Relaxed structures: amorphous SiO2/HfO2 with an oxide layer of 50% Pr and 50% Sr

Each slab has the added oxide between SiO2 below and HfO2 above. Learned potentials melted, quenched and relaxed it. DFT then relaxed only its middle, for up to 12 steps.

A slab (Hf24O106Pr4Si24Sr4), relaxed in r2SCAN:
162
Lattice="10.5 0 0 0 10.5 0 0 0 29" pbc="T T F"
O 7.79 6.24 5.101
O 10.41 6.859 5.091
O 4.939 6.402 5.152
O 6.233 4.165 5.326
O 9.533 4.225 5.431
O 2.525 7.428 5.476
O 0.733 9.463 5.462
O 2.498 0.951 5.641
O 10.414 1.648 5.747
O 7.831 2.153 5.723
Si 6.339 5.727 5.656
Si 9.263 5.832 5.683
Si 0.988 7.881 5.811
O 5.089 1.95 5.885
Si 1.001 0.464 6.089
Si 6.422 2.822 6.193
Si 9.294 2.764 6.157
Si 3.802 6.824 6.268
Si 3.625 1.691 6.552
O 2.949 3.075 7.039
O 4.55 7.909 7.233
O 3.467 5.588 7.301
O 6.349 5.993 7.262
O 9.305 6.053 7.307
O 0.857 7.606 7.413
O 0.977 0.293 7.694
O 1.061 4.887 7.65
O 7.126 8.416 7.737
O 3.947 0.714 7.786
O 9.174 3.035 7.78
O 6.599 3.22 7.78
Si 2.572 4.368 7.913
Si 0.24 6.236 8.043
Si 5.906 7.375 7.968
O 9.079 9.995 8.426
O 6.504 0.295 8.531
Si 10.425 0.153 8.844
Si 7.905 3.385 8.757
Si 7.565 9.588 8.756
Si 4.995 0.83 9.041
O 2.909 4.122 9.436
O 7.859 4.743 9.63
O 5.681 7.283 9.575
O 4.838 2.329 9.654
O 0.158 6.316 9.671
O 8.302 2.445 10.051
O 7.59 8.92 10.233
O 4.582 10.33 10.229
O 0.29 0.574 10.262
Si 3.649 3.127 10.508
O 2.488 1.975 10.814
Si 8.35 3.849 10.95
Si 6.532 7.822 10.894
Si 0.203 5.882 11.328
Si 1.356 1.047 11.462
O 9.735 4.448 11.471
Si 5.25 10.345 11.728
O 6.452 0.932 11.769
O 4.095 3.887 11.801
O 6.93 6.623 11.832
O 1.653 5.554 11.885
O 5.602 8.755 11.887
O 1.899 10.15 12.023
O 7.249 3.655 12.113
O 9.856 6.843 12.292
O 0.485 1.904 12.492
Sr 3.679 6.644 12.711
Si 6.939 2.131 12.805
O 4.24 0.203 12.898
O 8.451 1.771 13.21
Si 2.802 10.1 13.412
Pr 8.253 5.745 13.47
Si 9.959 1.399 13.72
Sr 2.632 3.673 13.683
O 5.869 2.367 13.923
O 2.981 8.644 14.004
O 10.02 10.365 14.037
O 2.258 0.762 14.383
O 10.306 2.48 14.914
O 3.583 5.757 14.934
O 8.047 6.74 15.392
Sr 9.354 8.874 15.664
O 3.421 2.91 15.892
O 7.757 3.401 16.035
Pr 5.786 2.043 16.152
Hf 2.346 1.34 16.284
Sr 3.808 8.154 16.259
O 7.811 0.545 16.428
O 4.013 0.247 16.593
Hf 9.175 2.153 16.611
O 0.358 0.745 16.8
Pr 3.749 5.013 17.158
Pr 7.514 5.475 17.373
O 5.473 6.646 17.657
O 5.613 3.725 17.868
O 2.042 6.565 17.9
O 9.652 3.717 17.966
O 9.536 6.51 18.002
O 1.952 3.814 18.121
O 5.712 9.186 18.152
O 9.33 9.202 18.152
O 2.293 9.235 18.277
O 2.367 1.187 18.352
Hf 7.486 10.271 18.391
Hf 0.576 5.336 18.544
O 6.027 1.188 18.63
Hf 4.118 0.034 18.742
O 8.867 1.283 18.667
Hf 0.566 10.498 18.71
Hf 5.644 7.615 19.548
O 7.463 6.73 19.6
Hf 5.602 2.909 19.73
Hf 2.291 7.746 19.734
Hf 9.244 7.763 19.698
Hf 2.304 2.708 19.781
Hf 9.383 2.817 19.821
O 3.937 6.681 19.845
O 0.538 1.522 20.004
O 4.038 1.53 20.067
O 7.517 3.643 20.141
O 0.534 6.663 20.069
O 3.955 3.993 20.196
O 0.505 4.053 20.243
O 0.458 9.177 20.234
O 4.032 9.187 20.221
O 7.612 9.303 20.171
O 2.259 2.785 21.879
O 5.757 2.784 21.879
O 9.257 2.784 21.88
O 2.256 8.034 21.88
O 5.758 8.034 21.882
O 9.257 8.034 21.882
O 2.259 0.06 22.075
O 5.76 0.059 22.075
O 9.257 0.058 22.079
O 2.261 5.31 22.072
O 5.757 5.309 22.076
O 9.258 5.308 22.079
Hf 0.509 4.196 22.363
Hf 4.008 4.195 22.364
Hf 7.507 4.196 22.364
Hf 0.508 9.445 22.367
Hf 4.008 9.446 22.364
Hf 7.508 9.445 22.369
Hf 2.259 1.532 23.462
Hf 5.759 1.53 23.462
Hf 9.258 1.531 23.464
Hf 2.26 6.78 23.462
Hf 5.758 6.78 23.465
Hf 9.259 6.78 23.465
O 0.509 2.822 23.833
O 4.008 2.823 23.835
O 7.504 2.822 23.834
O 0.508 8.07 23.837
O 4.004 8.073 23.834
O 7.508 8.073 23.84
O 0.509 0.383 23.889
O 4.01 0.383 23.889
O 7.507 0.383 23.893
O 0.511 5.63 23.888
O 4.009 5.633 23.891
O 7.507 5.633 23.889

A slab (Hf24O106Pr4Si24Sr4), relaxed in r2SCAN:
162
Lattice="10.5 0 0 0 10.5 0 0 0 29" pbc="T T F"
O 8.519 3.264 5.238
O 7.074 5.351 5.167
O 4.987 6.878 5.327
O 9.658 9.838 5.358
O 0.181 1.954 5.506
O 0.359 4.674 5.518
O 10.15 7.222 5.529
O 5.812 2.971 5.605
O 3.707 4.437 5.641
O 2.232 6.563 5.596
O 7.643 7.976 5.607
Si 7.146 3.866 5.835
Si 6.57 6.749 5.817
Si 9.993 3.36 5.929
Si 3.713 6.039 5.989
Si 9.18 8.419 6.034
Si 0.732 6.16 6.098
Si 0.029 0.477 6.158
O 3.584 1.677 6.25
Si 4.358 3.107 6.339
O 1.559 10.446 6.366
Si 2.772 0.63 7.208
O 6.54 6.491 7.405
O 9.819 3.483 7.54
O 7.267 3.893 7.46
O 9.779 0.637 7.602
O 3.912 6.239 7.593
O 0.684 6.24 7.728
O 9.44 8.628 7.653
O 3.672 9.899 7.81
O 4.418 3.445 7.909
O 2.139 1.494 8.436
Si 8.556 4.02 8.415
Si 5.299 6.483 8.417
O 8.817 5.601 8.738
Si 9.726 9.904 8.678
Si 10.402 6.036 9.109
O 5.226 7.941 9.091
Si 4.185 9.256 9.271
O 0.682 9.775 9.34
Si 4.509 3.845 9.484
O 5.213 5.366 9.578
O 8.524 9.968 9.748
O 8.667 3.142 9.767
Si 2.201 2.154 9.917
O 2.933 3.615 9.91
O 0.31 4.747 10.008
O 0.3 7.308 9.994
O 2.859 8.601 10.002
O 5.264 10.102 10.116
Si 1.248 8.629 10.352
O 0.648 2.23 10.454
O 5.45 3.082 10.491
Si 10.099 3.438 10.6
Sr 7.007 1.42 10.713
O 2.98 1.205 10.961
Pr 6.981 8.647 11.086
O 0.884 8.937 11.859
O 9.468 3.549 12.06
Si 3.405 1.133 12.539
O 7.798 10.103 12.569
Sr 5.871 4.449 12.66
O 4.803 0.363 12.757
O 6.813 7.061 12.9
O 6.891 2.266 13.044
O 1.311 4.049 12.954
O 3.54 2.634 13.25
O 3.769 5.21 13.341
Pr 0.026 10.35 13.316
O 2.208 0.487 13.395
Si 10.313 3.666 13.46
Si 2.779 4.059 13.669
Hf 6.489 0.602 13.878
O 10.294 2.199 14.149
O 9.64 4.832 14.319
Si 6.76 7.375 14.485
O 6.263 8.877 14.87
O 5.997 6.07 15.242
O 2.345 3.895 15.294
O 8.186 7.336 15.343
O 5.307 1.349 15.384
O 7.823 0.852 15.629
Sr 2.993 1.123 15.612
O 0.582 10.289 15.608
Hf 9.568 5.961 15.96
O 0.397 7.336 16.014
Pr 9.939 1.677 16.401
O 4.972 3.789 16.445
O 7.471 4.115 16.444
Si 6.081 5.004 16.458
Hf 6.5 2.124 16.732
O 0.19 4.195 16.805
Si 1.807 4.153 16.81
O 2.885 8.472 16.868
Pr 7.436 9.23 16.963
Hf 0.971 8.91 17.066
O 2.431 2.841 17.603
O 5.542 0.382 17.799
O 2.51 5.319 17.751
O 9.013 6.173 17.878
O 9.617 9.877 17.867
O 2.261 0.123 17.956
O 8.208 1.728 18.02
O 5.701 5.582 17.955
O 5.695 8.209 17.973
Hf 4.019 9.243 18.267
Hf 4.192 3.961 18.473
O 6.013 2.946 18.672
O 0.121 2.117 18.926
Sr 8.853 3.942 18.878
O 0.73 7.795 18.934
Hf 9.281 0.609 19.438
Hf 1.979 1.386 19.439
Hf 2.186 6.46 19.526
Hf 6.002 6.887 19.526
O 7.705 8.05 19.504
Hf 5.567 1.251 19.646
Hf 9.377 7.005 19.609
O 3.781 7.738 19.569
O 3.772 2.445 19.709
O 3.917 5.226 20.017
O 3.987 10.461 20.017
O 7.365 0.263 20.076
O 0.402 5.445 20.051
O 7.508 5.528 20.088
O 0.574 10.473 20.142
O 2.197 1.307 21.69
O 5.702 1.304 21.689
O 9.2 1.307 21.693
O 2.197 6.558 21.691
O 5.702 6.554 21.687
O 9.203 6.555 21.687
O 2.201 4.028 21.886
O 5.7 4.027 21.88
O 9.201 4.027 21.889
O 2.199 9.28 21.889
O 5.701 9.276 21.883
O 9.2 9.278 21.884
Hf 0.451 5.144 22.175
Hf 3.951 5.142 22.171
Hf 7.451 5.141 22.169
Hf 0.449 10.394 22.175
Hf 3.951 10.392 22.172
Hf 7.451 10.394 22.174
Hf 2.2 2.556 23.275
Hf 5.7 2.556 23.273
Hf 9.2 2.556 23.279
Hf 2.199 7.806 23.277
Hf 5.701 7.804 23.273
Hf 9.2 7.805 23.273
O 3.95 1.259 23.644
O 7.451 1.261 23.649
O 0.448 6.511 23.65
O 3.952 6.509 23.645
O 7.452 6.51 23.643
O 0.45 1.261 23.65
O 0.451 3.704 23.703
O 3.951 3.701 23.698
O 7.447 3.704 23.7
O 0.447 8.954 23.701
O 3.951 8.951 23.699
O 7.449 8.952 23.7

A slab (Hf24O106Pr4Si24Sr4), relaxed in r2SCAN:
162
Lattice="10.5 0 0 0 10.5 0 0 0 29" pbc="T T F"
O 1.726 0.815 5.178
O 8.563 4.352 5.232
O 8.873 7.211 5.312
O 9.904 9.843 5.3
O 4.494 1.259 5.377
O 7.326 1.817 5.502
O 9.898 2.016 5.537
O 2.766 3.223 5.56
Si 0.227 0.651 5.841
O 5.592 3.574 5.784
O 6.58 5.995 5.841
Si 2.967 1.622 5.871
Si 8.563 2.838 5.918
Si 8.208 5.837 5.888
Si 5.797 2.002 6.045
O 1.761 5.754 6.064
Si 9.53 8.482 6.127
Si 2.728 4.519 6.513
Si 5.654 4.928 6.649
O 0.451 7.987 6.681
O 4.114 5.325 6.775
Si 1.43 6.865 7.215
O 8.553 8.902 7.34
O 0.432 0.506 7.456
O 2.876 1.287 7.465
O 8.455 3.114 7.531
O 8.64 5.703 7.459
O 5.712 1.647 7.616
O 2.737 7.598 7.846
O 2.188 3.916 7.928
O 6.353 4.644 8.095
Si 7.969 4.474 8.306
Si 1.719 0.686 8.44
O 0.811 6.047 8.467
Si 8.082 9.222 8.838
O 6.681 10.021 8.758
Si 5.98 0.943 9.034
O 2.011 9.712 9.063
Si 1.964 5.034 9.195
Si 2.8 8.36 9.245
O 3.337 5.735 9.53
O 7.751 7.847 9.567
O 9.181 10.146 9.611
Sr 5.568 6.6 9.678
O 1.509 1.605 9.764
O 6.872 2.025 9.818
O 8.245 4.256 9.885
O 4.697 0.692 9.973
O 3.842 8.263 10.371
O 1.26 4.663 10.604
Si 7.87 2.874 10.723
Si 9.329 0.235 11.101
O 9.081 1.871 11.055
Si 1.566 1.241 11.368
O 0.259 7.095 11.392
Si 4.506 0.454 11.602
O 0.35 0.211 11.676
O 2.889 0.425 11.745
Sr 8.403 7.374 11.749
Si 1.052 5.796 11.814
O 6.081 6.69 11.893
O 7.14 3.325 12.089
O 8.544 9.899 12.224
O 5.333 9.779 12.255
O 4.868 1.892 12.371
O 1.395 2.509 12.368
O 0.004 4.865 12.783
O 2.35 6.14 12.76
Pr 4.337 7.611 12.793
Si 6.181 2.463 13.107
Si 0.497 3.428 13.395
O 7.057 1.361 13.905
O 9.696 2.603 13.909
Pr 9.453 0.314 14.219
O 5.744 3.481 14.301
O 3.682 9.577 14.3
O 0.993 10.113 14.619
O 1.398 3.818 14.654
O 5.656 7.21 14.96
Sr 5.875 9.938 15.005
Pr 3.522 3.151 15.085
Sr 1.486 6.359 15.103
Pr 7.943 3.272 15.332
Si 2.459 9.968 15.251
O 2.879 0.967 15.954
Si 6.797 6.883 15.995
O 7.749 8.259 16.014
O 3.249 5.124 16.067
O 7.757 5.539 16.076
O 8.429 1.174 16.217
O 2.344 8.6 16.206
O 4.115 3.059 17.587
O 9.26 3.434 17.684
O 1.257 6.366 17.7
O 6.424 6.849 17.672
O 1.599 3.18 17.843
O 6.834 3.203 17.813
O 6.643 10.312 17.813
O 3.999 10.126 17.885
Hf 2.869 4.931 17.97
Hf 7.819 8.595 18.034
O 1.464 10.357 17.955
Hf 2.835 1.438 18.053
Hf 8.08 1.462 18.147
O 3.761 6.831 18.064
Hf 8.087 5.042 18.248
Hf 2.731 8.56 18.154
O 9.034 6.988 18.398
O 9.179 9.927 18.408
Hf 5.407 3.169 19.292
Hf 0.219 3.28 19.3
Hf 0.261 6.55 19.382
Hf 5.235 6.766 19.427
Hf 5.341 10.238 19.418
O 9.566 1.614 19.516
O 4.312 4.878 19.484
Hf 0.27 10.427 19.467
O 4.244 1.49 19.589
O 9.53 4.918 19.678
O 1.239 8.438 19.736
O 6.781 1.468 19.844
O 6.792 5.045 19.791
O 4.201 8.528 19.797
O 6.78 8.453 19.806
O 1.571 1.54 19.863
O 1.569 4.96 19.854
O 0.377 3.229 21.513
O 5.627 3.229 21.519
O 0.375 6.73 21.514
O 5.625 6.731 21.519
O 0.374 10.229 21.514
O 5.623 10.23 21.52
O 2.906 3.23 21.712
O 8.154 3.231 21.716
O 2.904 6.729 21.713
O 8.152 6.733 21.717
O 2.902 10.23 21.713
O 8.152 10.231 21.716
Hf 1.792 1.48 21.997
Hf 7.041 1.481 22.005
Hf 1.793 4.978 21.997
Hf 7.042 4.981 22.003
Hf 1.79 8.479 21.997
Hf 7.039 8.481 22.006
Hf 4.378 3.229 23.103
Hf 9.63 3.23 23.101
Hf 4.375 6.729 23.103
Hf 9.628 6.73 23.1
Hf 4.375 10.229 23.104
Hf 9.628 10.23 23.1
O 0.423 1.481 23.468
O 3.23 1.481 23.526
O 5.672 1.479 23.476
O 8.483 1.481 23.529
O 0.424 4.978 23.468
O 3.231 4.98 23.527
O 5.672 4.979 23.473
O 8.484 4.982 23.528
O 0.423 8.48 23.471
O 3.23 8.48 23.525
O 5.671 8.48 23.478
O 8.483 8.482 23.529

A slab (Hf24O106Pr4Si24Sr4), relaxed in r2SCAN:
162
Lattice="10.5 0 0 0 10.5 0 0 0 29" pbc="T T F"
O 0.976 9.902 5.149
O 9.453 1.031 5.157
O 2.692 1.472 5.17
O 3.424 9.337 5.343
O 3.265 4.152 5.392
O 4.354 6.725 5.415
O 9.105 8.671 5.356
O 8.498 3.562 5.539
Si 9.963 10.041 5.669
O 0.69 3.065 5.788
O 5.934 4.643 5.827
Si 2.359 10.477 5.764
Si 2.338 2.895 5.92
O 8.193 6.123 5.883
Si 9.647 2.476 5.952
Si 4.397 5.188 6.03
Si 4.208 8.184 6.162
Si 7.524 4.675 6.267
O 5.645 8.907 6.441
Si 8.807 7.499 6.489
O 9.979 10.101 7.291
O 2.252 0.192 7.397
O 10.143 7.243 7.352
O 9.347 2.107 7.515
O 2.799 2.696 7.476
O 3.351 7.867 7.516
O 7.481 0.161 7.643
O 3.961 5.355 7.599
O 7.769 8.031 7.596
Si 6.704 9.219 7.626
O 7.533 4.379 7.854
Si 9.003 0.622 8.072
Si 2.952 1.328 8.341
Si 3.072 6.487 8.351
O 1.5 6.109 8.484
O 4.458 0.77 8.605
Si 0.29 7.123 8.833
O 5.896 9.163 9.043
Si 7.081 4.493 9.414
O 1.109 8.354 9.574
O 9.142 0.622 9.675
O 6.83 6.115 9.734
O 3.924 6.55 9.71
O 2.283 1.656 9.76
Si 4.873 10.201 9.752
O 9.769 6.553 9.943
O 5.931 3.605 10
O 8.565 4.177 10.154
O 3.518 9.411 10.199
Si 2.185 8.738 10.729
Sr 0.084 2.39 10.789
O 5.517 0.476 11.002
Si 9.236 5.401 10.991
Sr 4.106 2.647 11.175
Si 6.922 6.899 11.152
Si 3.938 6.355 11.281
O 7.346 8.395 11.292
Pr 7.757 0.091 11.47
O 2.697 7.431 11.644
O 10.468 4.806 11.8
O 1.394 9.651 11.817
O 3.434 4.998 11.939
O 5.426 6.666 11.932
O 8.06 6.009 11.974
O 1.616 2.461 12.624
O 8.719 1.766 12.737
Pr 1.528 5.747 13.18
Si 1.031 9.332 13.357
O 9.919 9.199 13.473
Si 2.087 1.743 13.926
O 3.73 1.695 13.874
O 1.638 8.019 14.019
O 1.62 0.138 14.226
O 5.758 3.335 14.288
O 5.376 8.732 14.437
Pr 5.727 5.772 14.453
Pr 8.013 2.563 14.633
O 7.816 9.813 14.61
O 3.228 5.329 14.848
Si 4.847 2.167 14.949
O 7.858 5.037 14.976
Si 9.23 9.066 14.979
O 5.931 0.917 15.09
Si 6.297 9.755 15.21
O 1.63 2.389 15.347
O 0.565 5.216 15.285
O 9.111 7.578 15.597
Sr 3.395 8.066 15.636
O 10.089 10.054 15.932
Hf 2.185 4.232 16.127
Hf 9.266 5.566 16.204
O 4.138 2.799 16.291
O 5.194 6.753 16.443
Hf 1.455 0.014 16.529
O 3.498 10.373 16.5
O 9.192 3.398 16.551
O 6.444 9.466 16.82
O 1.542 8.791 17.54
O 3.365 4.944 17.712
O 1.141 1.467 17.828
O 6.151 1.658 17.832
O 0.847 4.411 17.761
O 5.967 4.715 18.027
Hf 4.978 10.255 17.962
O 8.56 5.966 18.123
Hf 9.986 2.707 18.205
Hf 4.731 3.1 18.297
Hf 4.812 6.465 18.325
O 4.109 8.524 18.53
O 8.985 0.929 18.575
O 3.892 1.145 18.893
Sr 8.069 8.484 19.023
Hf 7.397 4.939 19.401
Hf 1.97 4.951 19.404
Hf 2.128 8.282 19.412
Hf 7.336 1.511 19.453
O 8.567 3.313 19.46
Hf 2.131 1.531 19.605
O 3.27 6.515 19.649
O 3.245 3.355 19.655
O 6.309 10.232 19.743
O 6.284 6.677 19.793
O 0.814 6.758 19.874
O 0.757 3.105 19.954
O 6.069 3.173 19.98
O 1.326 10.149 19.968
O 2.117 1.443 21.593
O 7.367 1.443 21.595
O 2.116 4.937 21.591
O 7.366 4.939 21.596
O 2.115 8.442 21.589
O 7.364 8.441 21.594
O 4.838 1.438 21.783
O 10.089 1.446 21.789
O 4.838 4.935 21.788
O 10.087 4.941 21.787
O 4.837 8.437 21.785
O 10.087 8.442 21.789
Hf 0.706 3.194 22.077
Hf 5.956 3.187 22.076
Hf 0.701 6.691 22.073
Hf 5.952 6.687 22.077
Hf 0.703 10.193 22.075
Hf 5.954 10.188 22.076
Hf 3.371 1.437 23.177
Hf 8.619 1.442 23.18
Hf 3.368 4.935 23.177
Hf 8.619 4.939 23.18
Hf 3.365 8.436 23.174
Hf 8.616 8.44 23.179
O 2.071 6.692 23.544
O 2.073 10.188 23.548
O 2.075 3.191 23.552
O 4.517 3.184 23.602
O 7.325 3.191 23.553
O 9.767 3.193 23.606
O 4.512 6.685 23.6
O 7.321 6.694 23.551
O 9.763 6.689 23.602
O 4.515 10.187 23.598
O 7.322 10.191 23.551
O 9.764 10.192 23.601

A slab (Hf24O106Pr4Si24Sr4), relaxed in r2SCAN:
162
Lattice="10.5 0 0 0 10.5 0 0 0 29" pbc="T T F"
O 9.097 1.572 5.012
O 8.231 4.339 5.1
O 7.171 6.848 5.102
O 8.261 9.441 5.157
O 0.413 10.182 5.401
Si 9.341 0.075 5.663
Si 8.939 3.014 5.803
O 5.529 4.785 5.772
Si 7.1 5.345 5.782
Si 7.196 8.347 5.789
O 5.653 8.899 5.807
O 3.192 10.084 5.753
O 5.599 0.946 5.986
O 2.897 3.779 6.225
O 10.487 3.394 6.314
Si 4.717 10.113 6.372
Si 1.708 10.411 6.384
O 1.726 1.472 6.823
O 7.702 2.66 6.827
Si 4.393 4.19 6.83
Si 1.526 3.075 6.888
Si 6.295 1.896 7.124
O 9.164 0.213 7.28
O 7.541 5.536 7.342
O 7.702 8.119 7.319
O 5.116 2.912 7.526
O 1.435 9.415 7.641
O 4.487 10.1 7.982
O 4.138 5.215 8.063
O 6.744 0.899 8.316
Si 7.386 6.855 8.285
O 1.603 3.578 8.421
Si 8.28 0.438 8.601
O 5.848 6.997 8.784
O 3.55 7.645 9.083
Si 4.476 6.318 9.151
Si 4.106 9.193 9.283
Si 1.332 9.489 9.299
O 8.938 1.659 9.468
O 8.302 6.809 9.596
O 8.014 9.671 9.561
O 0.441 0.218 9.844
O 0.774 8.072 9.821
O 2.793 9.872 9.91
Si 1.44 3.943 9.96
O 0.939 5.439 10.275
O 5.351 9.153 10.302
Si 10.134 1.429 10.535
O 4.558 5.592 10.594
O 0.469 2.843 10.693
O 2.853 3.665 10.721
Si 6.874 9.568 10.723
Si 0.755 6.938 11.002
Si 8.181 6.943 11.249
O 5.411 2.997 11.284
O 6.646 0.528 11.36
Si 4.263 4.173 11.384
O 7.457 8.393 11.647
O 9.769 6.998 11.722
O 7.332 5.819 11.923
O 9.629 1.052 12.014
Si 6.183 1.831 12.159
O 1.817 7.151 12.164
O 2.797 1.422 12.71
O 7.538 2.51 12.748
O 4.033 4.574 12.909
Sr 4.186 7.228 13.013
Pr 1.663 3.371 13.132
Si 8.95 1.807 13.33
O 5.316 1.42 13.47
Si 3.819 0.732 13.681
Sr 6.573 4.64 13.709
O 3.874 9.608 13.722
O 9.915 2.999 13.764
O 0.891 5.099 14.365
Pr 0.55 7.326 14.43
O 8.532 0.823 14.508
O 2.937 7.381 15.022
O 6.169 6.451 15.169
O 3.43 0.941 15.281
O 8.929 8.185 15.295
O 1.507 2.703 15.373
O 8.331 4.614 15.366
Hf 3.079 9.221 15.632
O 1.093 9.356 15.609
Hf 10.322 4.138 15.763
Hf 7.979 6.574 15.983
Si 2.678 2.083 16.299
Sr 7.082 2.124 16.322
Pr 9.638 10.306 16.325
O 10.132 6.095 16.435
O 9.501 2.377 16.699
O 3.771 3.193 16.685
O 4.709 8.982 16.7
Sr 4.366 6.276 17.001
O 2.065 1.1 17.451
O 5.236 1.218 17.647
O 7.565 10.383 17.84
O 6.47 3.899 17.893
O 1.013 4.01 17.893
O 7.68 6.9 17.888
O 2.214 7.486 18.093
Hf 5.412 9.898 18.29
Hf 10.06 2.678 18.594
Hf 4.767 2.944 18.581
Pr 10.364 6.773 18.649
O 10.259 0.484 18.712
O 3.828 4.791 18.945
O 9.237 4.556 19.039
O 5.021 7.752 19.044
O 3.616 9.942 19.28
Hf 1.923 0.627 19.48
O 8.411 2.114 19.579
O 3.211 2.267 19.632
Hf 2.151 4.123 19.633
Hf 7.029 7.555 19.648
O 8.912 8.541 19.576
Hf 8.417 0.032 19.674
Hf 7.426 3.98 19.67
Hf 3.002 8.024 19.743
O 6.506 9.541 20.107
O 0.861 2.39 20.161
O 5.984 2.586 20.186
O 6.534 5.738 20.232
O 1.276 5.872 20.208
O 1.343 9.243 20.164
O 2.335 0.575 21.808
O 7.587 0.582 21.814
O 2.338 4.078 21.809
O 7.588 4.072 21.814
O 2.337 7.576 21.813
O 7.587 7.576 21.813
O 5.06 0.578 22.003
O 10.309 0.576 22.003
O 5.06 4.076 22.007
O 10.31 4.078 22.005
O 5.061 7.576 22.008
O 10.309 7.577 22.007
Hf 0.924 2.327 22.289
Hf 6.177 2.327 22.3
Hf 0.925 5.828 22.295
Hf 6.174 5.825 22.297
Hf 0.925 9.327 22.293
Hf 6.174 9.328 22.295
Hf 3.588 0.575 23.393
Hf 8.84 0.576 23.398
Hf 3.588 4.074 23.395
Hf 8.84 4.075 23.398
Hf 3.589 7.575 23.397
Hf 8.839 7.576 23.397
O 2.294 2.327 23.763
O 4.735 2.324 23.822
O 7.545 2.329 23.777
O 9.988 2.325 23.818
O 2.294 5.827 23.77
O 4.736 5.825 23.821
O 7.545 5.828 23.77
O 9.986 5.826 23.821
O 2.294 9.331 23.768
O 4.735 9.326 23.819
O 7.544 9.33 23.768
O 9.986 9.327 23.821

A slab (Hf24O106Pr4Si24Sr4), relaxed in r2SCAN:
162
Lattice="10.5 0 0 0 10.5 0 0 0 30" pbc="T T F"
O 8.393 4.509 5.423
O 8.244 7.063 5.412
O 7.973 9.884 5.497
O 0.347 5.81 5.634
O 7.394 2.097 5.765
O 5.726 4.216 5.897
O 3.001 4.612 5.926
Si 9.213 5.822 5.949
O 9.852 1.128 6.101
Si 7.237 3.66 6.201
Si 8.248 0.815 6.273
O 0.649 3.451 6.344
Si 8.273 8.459 6.254
Si 1.443 4.853 6.437
O 4.195 2.248 6.534
Si 4.308 3.884 6.621
O 9.821 8.393 6.691
Si 0.405 1.994 6.981
O 1.873 1.411 7.231
O 1.326 9.439 7.501
Si 3.43 1.327 7.621
O 9.158 5.789 7.576
O 7.431 8.527 7.669
O 3.8 10.243 7.726
O 7.784 0.582 7.827
O 7.485 3.846 7.814
O 1.698 5.361 7.968
Si 0.031 8.687 8.093
O 4.382 4.26 8.225
O 3.086 7.684 8.288
Si 2.68 9.255 8.348
O 10.147 2.132 8.376
Si 8.338 4.94 8.672
Si 7.905 9.722 8.708
Si 1.965 6.646 8.907
O 0.535 7.417 8.964
O 9.495 9.501 9.037
O 3.798 1.893 9.093
Si 4.294 3.365 9.581
O 9.256 4.107 9.712
O 7.734 6.031 9.727
Si 10.018 2.71 9.861
O 2.33 9.35 9.987
O 6.981 9.762 10.007
O 5.754 3.342 10.276
O 2.429 6.561 10.438
O 0.909 2.954 10.597
O 9.181 1.625 10.699
O 3.263 3.944 10.678
Si 2.502 8.102 11.078
Si 7.943 6.233 11.372
O 4.075 8.122 11.539
Si 7.123 9.321 11.561
Si 2.029 3.436 11.652
O 7.299 7.737 11.667
Si 6.293 3.598 11.783
O 6.914 5.074 11.96
Si 8.533 1.431 12.171
O 7.197 2.33 12.214
O 9.305 6.167 12.166
O 8.305 10.265 12.185
O 2.502 2.058 12.412
O 1.579 8.037 12.363
O 5.858 9.816 12.432
O 1.658 4.607 12.666
O 5.018 3.625 12.785
Si 4.521 9.018 12.844
Sr 0.239 9.939 12.96
O 3.351 10.138 13.079
Pr 3.56 5.958 13.213
O 9.53 1.647 13.372
Si 2.912 1.112 13.655
O 4.622 7.993 14.045
Pr 0.074 6.248 14.208
O 4.27 1.635 14.397
Si 4.853 3.166 14.366
O 1.694 0.796 14.632
O 3.799 4.285 14.791
O 10.412 8.616 14.846
O 6.316 3.084 15.033
O 2.276 6.561 14.98
Sr 10.273 2.162 15.55
Sr 2.58 8.932 15.579
O 0.479 4.444 15.966
Sr 6.255 0.568 16.092
O 9.31 6.622 16.279
O 5.611 5.943 16.433
O 7.542 8.868 16.39
O 4.741 9.27 16.573
Hf 9.626 8.714 16.671
Hf 6.345 4.163 16.809
Pr 2.853 5.143 16.837
O 4.554 3.107 16.931
O 8.293 3.759 16.858
Hf 5.963 7.877 16.921
O 9.512 0.281 17.035
Hf 9.748 5.06 17.448
O 1.087 8.732 17.409
O 1.021 5.731 18.288
O 5.766 0.91 18.396
O 3.31 7.101 18.413
Hf 4.401 2.486 18.816
O 10.406 3.43 18.767
O 6.044 3.951 18.785
O 9.656 7.801 18.756
O 6.257 7.796 18.915
O 2.911 3.877 19.025
Hf 1.321 7.645 19.014
O 2.94 1.075 19.119
Pr 9.742 1.164 19.151
O 8.319 5.49 19.404
Hf 8.081 7.579 19.946
O 7.84 2.147 19.964
Hf 1.281 4.141 20.008
Hf 4.405 7.71 20.039
O 8.069 9.714 20.09
Hf 6.511 0.479 20.154
O 2.596 8.848 20.216
Hf 7.282 4.037 20.344
O 0.391 10.033 20.439
O 5.296 2.273 20.638
Hf 2.283 0.298 20.696
O 4.981 6.011 20.682
O 1.078 6.131 20.701
O 0.996 2.185 20.864
O 5.276 9.451 20.895
O 7.187 6.725 21.656
O 9.396 7.754 21.733
O 8.813 3.739 21.981
O 3.691 4.13 22.179
O 6.322 0.749 22.288
O 3.709 0.751 22.338
O 9.029 0.853 22.316
O 6.219 4.196 22.297
O 3.759 7.601 22.303
Hf 10.116 9.661 22.253
O 0.937 4.223 22.521
Hf 0.268 6.22 22.504
Hf 5.199 2.477 22.674
Hf 5.305 6.011 22.704
O 1.009 0.565 22.846
Hf 10.367 2.421 22.781
Hf 5.106 9.69 23.017
O 1.031 8.168 23.052
Hf 7.88 7.432 23.376
O 5.904 7.959 23.506
Hf 7.791 4.124 23.7
O 9.184 5.856 23.712
Hf 2.485 4.226 23.824
O 8.619 9.332 23.815
Hf 7.659 0.811 23.852
Hf 2.584 0.947 23.985
Hf 2.725 7.573 23.961
O 3.832 2.547 24.215
O 6.553 2.563 24.183
O 3.91 5.839 24.223
O 6.754 5.798 24.202
O 9.028 2.48 24.334
O 1.456 5.982 24.265
O 1.354 2.556 24.387
O 3.286 9.528 24.41
O 6.043 10.367 24.592
